Relaxed point defects in AgInCdHgSe4 (I-4)

Each is one defect in a periodic cell, named by the atoms that it adds and removes. Nearby atoms may have rearranged, and its site needn't be the most stable one. Unless it was free, the lattice is the bulk crystal's, which may come from another functional.

One Ag vacancy (Ag7Cd8Hg8In8Se32), relaxed in r2SCAN+rVV10:
63
Lattice="-12.2356 0 0 0 -12.2356 0 18.3534 18.3534 12.0303" pbc="T T T"
In -9.221 -9.204 0.024
Ag -6.118 -6.118 0
In -3.014 -3.032 0.024
Ag -6.118 0 0.027
Se -1.396 -1.454 1.286
Se 1.396 1.454 1.286
Se -7.663 -7.687 1.468
Se -1.529 -7.677 1.462
Se 1.529 -4.559 1.462
Se -4.572 -4.549 1.468
Se -7.667 -1.548 1.494
Se -4.568 1.548 1.494
Cd -0.047 -2.996 2.944
Hg -2.954 -0.11 2.897
Hg 2.954 0.11 2.897
Cd 0.047 2.996 2.944
Hg -3.045 -6.123 2.998
Hg 3.045 -6.112 2.998
Cd -6.115 -3.048 3.02
Cd -6.121 3.048 3.02
Se -1.495 -4.573 4.534
Se -4.584 -1.501 4.531
Se 1.515 -1.514 4.514
Se -1.515 1.514 4.514
Se 4.584 1.501 4.531
Se 1.495 4.573 4.534
Se 4.612 -4.6 4.55
Se -4.612 4.6 4.55
Ag 3.048 -3.043 6.007
In 0 0 5.988
In 6.118 0 6.015
Ag -3.048 3.043 6.007
Ag 3.075 3.069 6.024
In 0 6.118 6.015
In 6.118 6.118 6.043
Ag 9.161 9.166 6.024
Se 1.518 1.506 7.48
Se 7.619 1.534 7.499
Se 4.604 4.603 7.516
Se 10.691 4.623 7.497
Se 1.545 7.612 7.497
Se 7.632 7.633 7.516
Se 4.617 10.701 7.499
Se 10.717 10.729 7.48
Hg 12.241 3.073 9.033
Hg 12.23 9.163 9.033
Cd 3.07 12.233 9.01
Cd 9.165 12.239 9.01
Hg 6.228 3.164 9.133
Cd 9.114 6.07 9.086
Cd 3.122 6.165 9.086
Hg 6.008 9.072 9.133
Se 7.665 10.686 10.536
Se 4.57 13.785 10.536
Se 13.795 4.589 10.568
Se 10.677 7.646 10.568
Se 13.804 10.69 10.563
Se 10.667 13.781 10.563
Se 7.572 4.722 10.744
Se 4.664 7.514 10.744
In 15.321 9.132 12.007
Ag 6.118 12.236 12.004
In 9.15 15.339 12.007
